Relaxed structures from a DFT study of an O vacancy near the interface of SiO2 on the polar faces of GaN

They can include metastable forms and reference structures, such as a clean host or a free molecule. Learned potentials proposed many of the starting structures, and made any amorphous part.

A reaction's end (Ga79H7N75O72Si33, charge +1), relaxed in r2SCAN:
266
Lattice="11.4786 0 0 -0.4415 11.4701 0 0.483 -0.349 25.1699" pbc="T T T"
N 2.298 8.882 0.443
N 8.456 7.236 0.529
N 4.594 11.149 0.611
N 9.378 4.215 0.715
N 3.219 5.77 0.728
N 0.112 6.515 0.73
N 5.411 8.05 0.697
N 6.246 4.916 0.75
N 10.709 9.6 0.837
N 1.889 0.496 0.855
N 10.316 1.219 0.917
N 7.198 1.959 0.903
N 1.008 3.503 0.86
N 7.723 10.389 0.854
N 4.111 2.757 0.972
Ga 4.07 9.384 1.219
Ga 8.011 5.465 1.274
Ga 1.876 7.099 1.268
Ga 10.251 7.772 1.262
Ga 7.198 8.585 1.335
Ga 1.028 10.125 1.324
Ga 6.759 0.147 1.388
Ga 3.719 0.917 1.352
Ga 8.979 2.463 1.442
Ga 2.763 4.032 1.439
Ga 11.12 4.774 1.369
Ga 4.997 6.239 1.373
Ga 0.564 1.737 1.507
Ga 5.882 3.222 1.525
Ga 9.455 10.924 1.505
N 4.092 9.357 3.228
N 3.68 0.928 3.34
N 11.15 4.767 3.334
N 8.062 5.538 3.267
N 4.991 6.299 3.317
N 1.898 7.092 3.256
N 10.252 7.821 3.257
N 7.194 8.579 3.293
N 1.021 10.111 3.292
N 6.758 0.159 3.355
N 0.588 1.718 3.435
N 8.958 2.475 3.4
N 5.875 3.23 3.442
N 2.771 4.02 3.377
N 9.422 10.888 3.433
Ga 3.22 5.818 3.939
Ga 0.121 6.57 3.905
Ga 8.51 7.303 3.944
Ga 5.417 8.093 3.923
Ga 2.349 8.86 3.935
Ga 1.915 0.414 3.971
Ga 10.293 1.21 4.033
Ga 7.196 1.939 4.011
Ga 4.09 2.719 3.993
Ga 1.004 3.517 3.997
Ga 9.376 4.28 3.962
Ga 6.318 5.038 3.977
Ga 10.744 9.583 3.958
Ga 7.643 10.356 3.981
Ga 4.55 11.118 3.959
N 1.902 0.417 5.94
N 4.092 2.733 5.948
N 1.01 3.512 5.939
N 9.376 4.287 5.92
N 6.312 5.046 5.93
N 3.24 5.819 5.89
N 0.131 6.58 5.887
N 8.515 7.323 5.917
N 5.437 8.099 5.904
N 2.352 8.878 5.907
N 10.75 9.607 5.921
N 7.655 10.368 5.946
N 4.559 11.129 5.931
N 10.3 1.209 5.994
N 7.188 1.956 5.955
Ga 3.668 0.934 6.541
Ga 8.949 2.498 6.538
Ga 5.871 3.259 6.547
Ga 2.778 4.047 6.526
Ga 11.151 4.79 6.51
Ga 1.915 7.085 6.504
Ga 6.77 0.167 6.571
Ga 0.612 1.72 6.559
Ga 8.06 5.554 6.587
Ga 4.997 6.32 6.563
Ga 10.275 7.846 6.555
Ga 7.198 8.594 6.579
Ga 4.118 9.352 6.572
Ga 1.012 10.116 6.595
Ga 9.428 10.868 6.572
N 1.943 7.094 8.439
N 6.787 0.174 8.532
N 3.664 0.942 8.5
N 0.642 1.732 8.549
N 8.94 2.499 8.482
N 5.866 3.268 8.501
N 2.77 4.073 8.468
N 11.145 4.785 8.458
N 5.013 6.323 8.535
N 10.267 7.87 8.524
N 9.459 10.891 8.548
N 8.044 5.55 8.559
N 7.215 8.61 8.555
N 4.131 9.354 8.556
N 0.995 10.12 8.603
Ga 10.298 1.249 9.002
Ga 4.072 2.769 9.049
Ga 0.169 6.589 8.997
Ga 7.174 1.982 9.124
Ga 1.024 3.572 9.093
Ga 9.386 4.273 9.118
Ga 4.567 11.168 9.114
Ga 1.945 0.415 9.187
Ga 6.276 5.025 9.231
Ga 3.242 5.831 9.166
Ga 8.522 7.322 9.198
Ga 5.473 8.076 9.199
Ga 2.342 8.836 9.16
Ga 7.703 10.394 9.205
Ga 10.712 9.606 9.31
N 4.005 2.791 10.935
N 0.248 6.565 10.863
N 10.345 1.403 10.956
N 7.141 1.976 11.079
N 0.988 3.579 11.11
N 9.378 4.255 11.066
N 3.262 5.829 11.092
N 2.378 8.846 11.121
N 7.764 10.398 11.134
N 4.548 11.19 11.081
H 10.098 0.449 11.184
N 8.516 7.291 11.184
N 1.958 0.425 11.319
N 6.224 4.985 11.254
N 5.482 8.087 11.252
Ga 0.652 1.772 11.429
N 10.732 9.487 11.411
Ga 4.138 9.397 11.494
Ga 11.131 4.891 11.575
Ga 6.815 0.169 11.699
Ga 3.793 1.078 11.749
Ga 8.893 2.512 11.694
Ga 5.736 3.144 11.711
Ga 10.365 7.576 11.708
Ga 2.788 4.075 11.772
Ga 8.019 5.486 11.761
Ga 1.913 7.034 11.794
Ga 7.256 8.64 11.816
Ga 4.93 6.302 11.974
Ga 1.072 10.032 11.957
Ga 9.327 10.416 12.501
O 10.648 6.033 13.057
O 4.895 1.983 13.175
H 2.764 3.939 13.291
H 1.698 6.916 13.298
O 8.788 1.91 13.396
O 6.075 11.116 13.392
O 8.192 5.281 13.545
O 7.808 9.164 13.582
O 1.338 9.709 13.714
O 4.817 6.431 13.799
Si 9.576 0.771 14.205
Si 9.626 5.499 14.225
Si 6.983 10.337 14.457
Si 4.974 2.323 14.791
O 6.07 3.539 14.831
O 10.161 4.102 14.818
O 3.094 8.019 14.976
Si 2.287 9.426 14.982
O 3.421 10.601 14.972
O 8.592 -0.169 15.088
O 10.704 1.514 15.116
Si 3.924 6.632 15.14
O 3.534 2.811 15.326
O 2.856 5.394 15.279
O 9.665 6.691 15.314
O 1.011 3.382 15.556
O 5.927 9.988 15.634
O 5.457 1.062 15.678
Si 10.93 3.023 15.748
Si 2.502 3.932 15.887
O 7.393 5.718 16.03
Si 4.651 10.968 15.966
Si 6.775 4.201 16.141
O 1.436 9.509 16.333
O 4.796 6.701 16.547
Si 8.533 6.822 16.453
O 7.888 3.153 16.646
O 8.153 8.394 16.625
O 10.399 9.823 16.873
O 10.355 3.074 17.278
O 5.602 4.325 17.255
O 2.558 4.039 17.473
Si 8.927 9.535 17.507
Si 0.397 9.554 17.541
O 4.201 10.747 17.494
O 7.926 10.785 17.711
Si 5.27 5.81 17.85
O 9.136 6.39 17.883
Si 8.85 3.028 17.954
O 0.45 8.14 18.346
O 0.815 10.777 18.532
O 6.622 6.244 18.69
O 8.59 1.664 18.76
Si 2.695 4.79 18.884
O 4.048 5.694 18.893
Si 4.81 -0.216 19.03
Si 7.928 0.209 19.005
O 8.459 4.214 19.001
O 9.306 9.089 19.02
O 1.426 5.759 19.144
Si 8.171 5.815 19.058
O 6.34 0.276 19.177
O 3.889 1.099 19.259
Si 0.964 7.242 19.599
O 2.796 3.583 19.93
O 3.972 10.007 20.007
Si 1.115 -0.206 20.083
O 2.263 7.962 20.236
O 1.578 1.323 20.346
Si 3.05 2.039 20.294
O 8.066 10.973 20.349
Si 9.359 10.008 20.368
O 8.622 6.447 20.468
O 10.613 11.018 20.494
O 11.228 7.055 20.677
Si 2.826 9.311 20.936
O 1.599 10.357 21.04
Si 9.753 7.264 21.304
O 9.417 8.843 21.468
O 3.934 2.171 21.64
O 5.332 0.041 22.333
O 3.226 8.904 22.461
Si 4.823 1.488 22.791
O 9.652 6.718 22.85
O 5.73 8.98 23.409
O 6.047 2.254 23.542
O 4.909 4.478 23.52
O 1.094 7.678 23.534
O 9.77 2.238 23.637
O 8.361 4.421 23.644
O 11.072 4.589 23.557
O 2.322 5.076 23.569
O 1.121 1.213 23.738
O 6.973 6.579 23.668
O 7.792 -0.23 23.808
O 4.282 6.928 23.812
Si 2.279 8.718 23.784
O 8.33 8.65 23.844
Ga 5.603 10.721 23.777
O 9.917 10.666 23.825
Ga 0.751 5.92 23.933
O 1.662 10.23 23.87
O 3.7 1.071 23.955
Ga 6.599 4.016 23.962
Si 8.527 7.064 23.958
Ga 10.858 0.908 24.107
Si 9.791 3.78 24.056
Si 3.774 5.405 24.098
Si 5.738 7.582 24.093
Si 8.45 10.187 24.249
Si 2.317 0.308 24.262
H 7.659 1.577 25.046
H 1.497 3.102 25.006
H 11.135 9.37 24.989
H 4.666 2.43 25.125

A reaction's end (Ga79H7N75O72Si33, charge +1), relaxed in r2SCAN:
266
Lattice="11.4786 0 0 -0.4415 11.4701 0 0.483 -0.349 25.1699" pbc="T T T"
N 2.292 8.844 0.431
N 8.449 7.197 0.505
N 4.579 11.106 0.609
N 9.367 4.177 0.698
N 6.236 4.872 0.747
N 3.207 5.725 0.714
N 0.106 6.478 0.712
N 5.398 7.999 0.688
N 1.874 0.457 0.833
N 0.991 3.462 0.848
N 10.696 9.559 0.823
N 7.705 10.345 0.844
N 10.297 1.184 0.909
N 7.18 1.916 0.903
N 4.09 2.714 0.966
Ga 4.058 9.338 1.217
Ga 8 5.426 1.264
Ga 1.867 7.057 1.262
Ga 10.24 7.731 1.25
Ga 7.183 8.539 1.324
Ga 1.015 10.086 1.312
Ga 6.743 0.105 1.392
Ga 3.699 0.875 1.351
Ga 8.959 2.427 1.438
Ga 2.743 3.989 1.437
Ga 11.106 4.735 1.36
Ga 4.981 6.191 1.37
Ga 0.549 1.696 1.498
Ga 5.86 3.176 1.525
Ga 9.438 10.883 1.494
N 1.872 7.036 3.249
N 10.227 7.766 3.242
N 4.062 9.306 3.219
N 3.647 0.879 3.333
N 11.12 4.711 3.321
N 8.033 5.481 3.256
N 4.957 6.242 3.312
N 7.162 8.524 3.28
N 0.994 10.062 3.28
N 6.724 0.109 3.354
N 0.556 1.665 3.421
N 8.926 2.425 3.392
N 5.839 3.178 3.442
N 2.737 3.965 3.371
N 9.39 10.834 3.42
Ga 3.186 5.757 3.947
Ga 0.093 6.51 3.9
Ga 8.481 7.246 3.926
Ga 5.381 8.035 3.913
Ga 2.318 8.805 3.927
Ga 10.715 9.529 3.945
Ga 1.881 0.366 3.969
Ga 10.261 1.158 4.025
Ga 7.165 1.892 4.011
Ga 4.052 2.667 4.003
Ga 0.971 3.46 3.999
Ga 9.349 4.226 3.965
Ga 6.287 4.984 3.976
Ga 7.609 10.303 3.971
Ga 4.51 11.067 3.956
N 1.853 0.367 5.93
N 0.96 3.437 5.936
N 9.337 4.219 5.923
N 6.266 4.985 5.927
N 3.189 5.741 5.898
N 0.092 6.502 5.878
N 8.473 7.253 5.891
N 5.38 8.029 5.89
N 2.311 8.812 5.897
N 10.711 9.54 5.909
N 7.598 10.304 5.937
N 4.498 11.073 5.925
N 10.25 1.141 5.977
N 7.144 1.904 5.954
N 4.038 2.673 5.959
Ga 6.705 0.117 6.549
Ga 11.115 4.71 6.53
Ga 1.871 7.019 6.502
Ga 10.234 7.768 6.526
Ga 7.145 8.513 6.541
Ga 9.38 10.804 6.549
Ga 3.606 0.876 6.566
Ga 0.55 1.653 6.583
Ga 8.912 2.426 6.553
Ga 5.817 3.2 6.551
Ga 2.71 3.973 6.563
Ga 8.016 5.487 6.58
Ga 4.942 6.25 6.568
Ga 4.073 9.293 6.567
Ga 0.98 10.067 6.575
N 1.889 7.022 8.435
N 6.695 0.128 8.509
N 3.581 0.878 8.53
N 0.542 1.641 8.549
N 8.899 2.416 8.497
N 5.797 3.207 8.504
N 2.668 3.981 8.51
N 11.106 4.689 8.477
N 7.989 5.482 8.547
N 4.938 6.241 8.541
N 10.219 7.769 8.492
N 7.141 8.504 8.505
N 9.383 10.784 8.526
N 4.082 9.293 8.555
N 0.973 10.078 8.567
Ga 0.121 6.491 8.993
Ga 10.234 1.139 9.089
Ga 7.122 1.935 9.114
Ga 4.003 2.705 9.072
Ga 9.336 4.207 9.115
Ga 2.288 8.771 9.138
Ga 7.578 10.296 9.074
Ga 4.485 11.11 9.125
Ga 0.928 3.425 9.215
Ga 6.224 4.959 9.233
Ga 3.164 5.742 9.185
Ga 8.465 7.252 9.186
Ga 5.407 7.994 9.195
Ga 10.716 9.506 9.175
Ga 1.838 0.391 9.27
N 0.18 6.506 10.859
N 10.184 1.087 11.023
N 3.941 2.736 10.965
N 7.584 10.295 11.009
N 7.09 1.953 11.063
N 9.318 4.201 11.051
N 3.172 5.739 11.12
N 2.316 8.78 11.093
N 4.476 11.127 11.142
N 0.842 3.396 11.225
N 8.464 7.245 11.175
N 5.426 8.017 11.232
N 1.846 0.41 11.32
N 6.181 4.933 11.254
N 10.742 9.466 11.309
Ga 4.071 9.308 11.483
Ga 9.353 10.757 11.456
Ga 6.736 0.156 11.635
Ga 8.868 2.426 11.642
Ga 11.071 4.817 11.589
Ga 3.667 1.025 11.729
Ga 5.675 3.104 11.731
Ga 10.304 7.561 11.672
Ga 2.653 3.968 11.805
Ga 7.978 5.424 11.773
Ga 1.841 6.98 11.788
Ga 4.87 6.231 11.948
Ga 7.204 8.574 11.859
Ga 1.086 10.038 11.928
Ga 0.365 1.583 11.994
O 10.62 6.03 13.055
O 4.899 2.099 13.238
H 2.666 3.899 13.335
H 1.608 6.981 13.297
O 6.902 0.09 13.404
O 9.111 2.271 13.453
O 8.176 5.314 13.576
O 7.504 9.071 13.607
O 1.613 9.959 13.674
O 4.843 6.355 13.778
Si 10.141 1.165 13.973
Si 9.588 5.633 14.245
Si 7.323 10.537 14.273
O 8.908 11.215 14.31
Si 5.009 2.487 14.828
O 3.193 8.093 14.809
O 6.103 3.705 14.903
Si 2.541 9.565 14.925
O 3.821 10.587 14.939
O 10.15 4.348 15.063
Si 3.965 6.701 15.086
O 9.632 6.909 15.245
O 2.836 5.53 15.305
O 3.557 2.959 15.38
O 10.538 1.757 15.608
O 1.012 3.529 15.721
O 6.454 10.494 15.662
O 5.502 1.273 15.762
Si 2.546 4.08 15.946
O 7.398 5.944 16.032
Si 4.973 11.134 15.955
Si 10.941 3.412 16.065
Si 6.812 4.411 16.176
H 10.266 1.154 16.327
O 1.707 9.648 16.302
Si 8.564 7.033 16.442
O 4.809 6.862 16.502
O 7.962 3.419 16.746
O 8.303 8.626 16.686
O 10.654 9.931 16.846
O 5.664 4.542 17.317
O 2.626 4.211 17.526
Si 0.652 9.61 17.503
Si 9.186 9.716 17.515
O 4.473 10.78 17.454
O 10.389 3.441 17.579
O 8.383 11.131 17.672
Si 5.305 6.046 17.839
O 9.159 6.521 17.858
Si 8.819 3.332 18.125
O 0.633 8.164 18.254
O 1.049 10.797 18.544
O 6.637 6.568 18.655
O 8.622 1.925 18.861
Si 2.828 4.93 18.942
O 4.1 5.939 18.898
Si 5.027 -0.196 19.001
Si 8.156 0.385 19.008
O 9.518 9.266 19.032
O 6.576 0.248 19.137
Si 8.154 6.098 19.072
O 4.139 1.149 19.237
O 8.35 4.482 19.156
O 1.527 5.826 19.292
Si 1.051 7.343 19.607
O 3.109 3.691 19.913
O 4.15 10.034 19.978
Si 1.344 -0.079 20.056
O 1.767 1.477 20.175
Si 3.273 2.12 20.231
O 2.296 8.142 20.242
O 8.311 11.165 20.344
O 8.616 6.772 20.447
Si 9.579 10.171 20.393
O 10.852 11.152 20.501
O 11.261 7.191 20.624
Si 2.978 9.429 20.953
O 1.866 10.599 21.072
Si 9.82 7.431 21.315
O 9.586 9.025 21.511
O 4.049 2.184 21.636
O 5.358 0.008 22.339
O 3.292 8.938 22.475
Si 4.858 1.454 22.808
O 9.68 6.767 22.808
O 5.747 8.94 23.41
O 4.919 4.443 23.509
O 11.056 4.588 23.537
O 1.152 7.627 23.475
O 6.068 2.212 23.586
O 9.774 2.222 23.608
O 8.364 4.415 23.626
O 2.326 5.018 23.552
O 6.978 6.55 23.646
O 1.11 1.174 23.715
O 7.785 -0.259 23.802
O 4.277 6.888 23.792
O 8.331 8.625 23.816
Si 2.307 8.691 23.768
O 9.909 10.646 23.83
Ga 5.601 10.676 23.795
O 3.689 1.034 23.923
Ga 0.768 5.886 23.922
Si 8.533 7.038 23.931
O 1.644 10.185 23.854
Si 9.788 3.76 24.042
Ga 6.606 3.987 23.969
Ga 10.848 0.888 24.107
Si 3.774 5.36 24.086
Si 5.735 7.537 24.085
Si 2.307 0.268 24.239
Si 8.442 10.158 24.242
H 7.629 1.534 25.046
H 1.486 3.06 24.994
H 11.121 9.336 24.977
H 4.649 2.391 25.121

A reaction's end (Ga79H7N75O72Si33, charge +1), relaxed in r2SCAN:
266
Lattice="11.4786 0 0 -0.4415 11.4701 0 0.483 -0.349 25.1699" pbc="T T T"
N 2.306 8.871 0.44
N 8.463 7.223 0.52
N 4.602 11.14 0.607
N 9.389 4.203 0.71
N 6.256 4.904 0.749
N 3.229 5.757 0.723
N 0.122 6.501 0.727
N 5.417 8.038 0.69
N 10.716 9.587 0.834
N 1.895 0.484 0.856
N 10.323 1.208 0.914
N 7.207 1.948 0.902
N 1.018 3.491 0.859
N 7.73 10.379 0.852
N 4.121 2.747 0.973
Ga 4.079 9.374 1.213
Ga 3.727 0.906 1.349
Ga 8.022 5.453 1.27
Ga 1.886 7.086 1.263
Ga 10.26 7.759 1.255
Ga 7.205 8.573 1.327
Ga 1.036 10.113 1.322
Ga 6.766 0.137 1.386
Ga 8.987 2.452 1.441
Ga 2.772 4.02 1.438
Ga 11.129 4.76 1.369
Ga 5.007 6.227 1.369
Ga 0.571 1.726 1.506
Ga 5.892 3.21 1.526
Ga 9.462 10.912 1.501
N 1.91 7.073 3.25
N 4.105 9.342 3.221
N 3.691 0.914 3.337
N 11.159 4.746 3.334
N 8.075 5.517 3.265
N 5.003 6.281 3.314
N 10.263 7.803 3.252
N 7.205 8.561 3.285
N 1.033 10.096 3.29
N 6.769 0.145 3.354
N 0.595 1.702 3.432
N 8.969 2.459 3.399
N 5.888 3.213 3.443
N 2.78 4.002 3.377
N 9.432 10.871 3.429
Ga 3.231 5.8 3.937
Ga 0.134 6.55 3.898
Ga 8.521 7.283 3.936
Ga 5.428 8.075 3.916
Ga 2.363 8.841 3.924
Ga 1.925 0.402 3.967
Ga 10.303 1.194 4.033
Ga 7.21 1.924 4.015
Ga 4.103 2.703 3.992
Ga 1.014 3.497 4.002
Ga 9.387 4.26 3.969
Ga 6.331 5.022 3.978
Ga 10.754 9.566 3.951
Ga 7.652 10.338 3.974
Ga 4.56 11.102 3.953
N 1.913 0.407 5.935
N 4.109 2.716 5.947
N 1.019 3.485 5.946
N 9.389 4.258 5.93
N 6.328 5.025 5.932
N 3.253 5.795 5.888
N 0.147 6.552 5.878
N 8.527 7.296 5.908
N 5.449 8.075 5.895
N 2.372 8.853 5.894
N 10.764 9.585 5.916
N 7.663 10.345 5.941
N 4.57 11.111 5.925
N 10.311 1.185 5.993
N 7.207 1.937 5.961
Ga 3.681 0.918 6.537
Ga 2.789 4.024 6.527
Ga 11.164 4.766 6.515
Ga 1.929 7.063 6.497
Ga 10.289 7.815 6.534
Ga 6.779 0.15 6.564
Ga 0.613 1.695 6.576
Ga 8.969 2.467 6.563
Ga 5.888 3.239 6.55
Ga 8.076 5.529 6.594
Ga 5.009 6.297 6.561
Ga 7.21 8.566 6.566
Ga 4.135 9.332 6.564
Ga 1.038 10.098 6.566
Ga 9.437 10.846 6.562
N 1.956 7.069 8.433
N 6.794 0.157 8.526
N 3.683 0.928 8.494
N 8.968 2.454 8.516
N 5.887 3.246 8.506
N 2.778 4.046 8.468
N 11.158 4.76 8.464
N 5.026 6.296 8.53
N 10.284 7.828 8.497
N 7.226 8.572 8.541
N 4.156 9.333 8.546
N 9.46 10.843 8.539
N 0.634 1.698 8.577
N 8.066 5.523 8.57
N 1.043 10.105 8.559
Ga 4.09 2.753 9.049
Ga 0.185 6.561 8.999
Ga 10.3 1.182 9.083
Ga 7.19 1.959 9.14
Ga 1.032 3.545 9.101
Ga 9.406 4.238 9.137
Ga 2.371 8.812 9.143
Ga 4.576 11.149 9.112
Ga 1.967 0.399 9.183
Ga 6.293 5.006 9.236
Ga 3.255 5.806 9.162
Ga 8.54 7.302 9.202
Ga 5.488 8.046 9.203
Ga 10.773 9.563 9.209
Ga 7.684 10.352 9.165
N 4.028 2.787 10.935
N 0.248 6.572 10.869
N 10.34 1.182 11.054
N 7.164 1.959 11.097
N 0.984 3.559 11.113
N 9.402 4.204 11.089
N 3.27 5.812 11.087
N 2.411 8.828 11.103
N 7.742 10.378 11.122
N 4.56 11.177 11.083
N 8.54 7.285 11.189
N 5.513 8.071 11.232
N 1.985 0.429 11.295
N 6.244 4.978 11.257
N 10.811 9.517 11.27
Ga 0.625 1.743 11.402
Ga 4.171 9.373 11.486
Ga 11.14 4.893 11.593
Ga 6.804 0.168 11.725
Ga 3.807 1.077 11.747
Ga 8.948 2.433 11.7
Ga 5.758 3.141 11.72
Ga 10.372 7.617 11.694
Ga 9.508 10.869 11.676
Ga 2.793 4.057 11.771
Ga 8.045 5.464 11.767
Ga 1.928 7.024 11.787
Ga 7.286 8.618 11.898
Ga 1.129 10.042 11.909
Ga 4.942 6.297 11.971
O 10.653 6.038 13.069
O 4.897 2.005 13.184
H 2.75 3.94 13.29
H 1.701 6.922 13.29
H 10.391 -0.116 13.385
O 8.798 1.84 13.422
O 6.088 11.145 13.419
O 8.199 5.27 13.551
O 7.438 8.894 13.704
O 1.325 9.735 13.678
O 4.763 6.4 13.791
Si 9.623 5.527 14.239
Si 9.539 0.814 14.377
Si 6.912 10.233 14.456
Si 4.951 2.37 14.797
O 6.053 3.58 14.844
O 10.145 4.142 14.877
O 3.086 8.061 14.936
Si 2.273 9.464 14.953
O 3.393 10.653 14.955
O 8.209 11.114 15.001
Si 3.88 6.655 15.128
O 10.575 1.564 15.349
O 3.503 2.866 15.309
O 2.786 5.437 15.3
O 9.64 6.737 15.31
O 0.976 3.393 15.633
O 5.415 1.121 15.703
O 5.881 10.059 15.696
Si 10.887 3.104 15.868
Si 2.473 3.967 15.911
O 7.354 5.783 16.015
Si 4.603 11.026 15.979
Si 6.753 4.262 16.146
O 1.423 9.539 16.307
Si 8.501 6.88 16.441
O 4.743 6.738 16.539
O 8.142 8.455 16.629
O 7.878 3.228 16.668
O 10.405 9.871 16.871
O 5.586 4.384 17.266
O 10.322 3.22 17.395
O 2.577 4.055 17.496
Si 0.401 9.586 17.53
Si 8.928 9.595 17.496
O 4.112 10.804 17.494
O 7.964 10.879 17.694
Si 5.233 5.869 17.848
O 9.091 6.426 17.873
Si 8.795 3.119 18.012
O 0.444 8.166 18.324
O 0.831 10.799 18.533
O 6.575 6.342 18.679
O 8.535 1.74 18.791
Si 2.684 4.821 18.902
O 4.025 5.741 18.906
Si 4.782 -0.181 19.027
Si 7.916 0.26 18.999
O 9.289 9.139 19.012
O 6.326 0.274 19.143
O 8.361 4.291 19.051
O 1.404 5.783 19.139
Si 8.114 5.9 19.061
O 3.897 1.154 19.278
Si 0.945 7.27 19.584
O 2.787 3.625 19.962
O 3.945 10.043 20.006
Si 1.113 -0.177 20.081
O 2.243 7.989 20.226
Si 3.047 2.077 20.315
O 8.054 11.021 20.343
O 1.58 1.35 20.351
Si 9.349 10.057 20.36
O 8.578 6.541 20.461
O 10.602 11.069 20.473
O 11.202 7.093 20.653
Si 2.807 9.334 20.932
O 1.576 10.377 21.05
Si 9.737 7.317 21.295
O 9.42 8.899 21.469
O 3.926 2.192 21.665
O 5.339 0.05 22.326
O 3.222 8.911 22.451
Si 4.824 1.491 22.797
O 9.649 6.736 22.829
O 5.725 8.975 23.405
O 4.923 4.482 23.51
O 11.072 4.593 23.547
O 1.105 7.665 23.528
O 9.779 2.233 23.631
O 6.048 2.25 23.555
O 8.37 4.421 23.643
O 2.33 5.059 23.567
O 1.127 1.203 23.738
O 6.973 6.572 23.66
O 7.797 -0.237 23.804
O 4.279 6.925 23.808
O 8.323 8.643 23.845
Si 2.286 8.709 23.779
Ga 5.607 10.719 23.768
O 9.922 10.658 23.826
Ga 0.762 5.909 23.93
Si 8.528 7.056 23.949
O 1.661 10.217 23.876
O 3.706 1.054 23.96
Ga 6.608 4.013 23.962
Ga 10.863 0.9 24.105
Si 9.798 3.775 24.052
Si 3.781 5.396 24.093
Si 5.739 7.575 24.087
Si 8.454 10.18 24.247
Si 2.321 0.295 24.264
H 7.667 1.567 25.045
H 1.508 3.089 25.004
H 11.143 9.359 24.987
H 4.682 2.421 25.127
